Relaxed crystal structures

CuZnO2 (P-4m2), relaxed in r2SCAN+U:
{"group": "P-4m2", "cell": {"a": 3.55, "c": 3.45}, "sites": [["Cu", "1a", 0, 0, 0], ["Zn", "1c", 0.5, 0.5, 0.5], ["O", "2g", 0, 0.5, 0.2246]]}

Cu3ZnO4 (P-43n), relaxed in r2SCAN+U:
{"group": "P-43n", "cell": {"a": 5.451}, "sites": [["Zn", "2a", 0, 0, 0], ["Cu", "6d", 0.25, 0, 0.5], ["O", "8e", 0.2101, 0.2101, 0.2101]]}

Cu2Zn3O5 (I-4m2), relaxed in r2SCAN+U:
{"group": "I-4m2", "cell": {"a": 3.037, "c": 24.8}, "sites": [["Zn", "2a", 0, 0, 0], ["Zn", "4e", 0, 0, 0.2004], ["Cu", "4e", 0, 0, 0.3998], ["O", "4f", 0, 0.5, 0.0493], ["O", "4f", 0, 0.5, 0.1511], ["O", "2d", 0, 0.5, 0.75]]}

CuO (P3221), relaxed in r2SCAN+U:
{"group": "P3_221", "cell": {"a": 2.959, "c": 7.673}, "sites": [["Cu", "3b", 0.437, 0, "1/6"], ["O", "3a", 0.1201, 0, "2/3"]]}
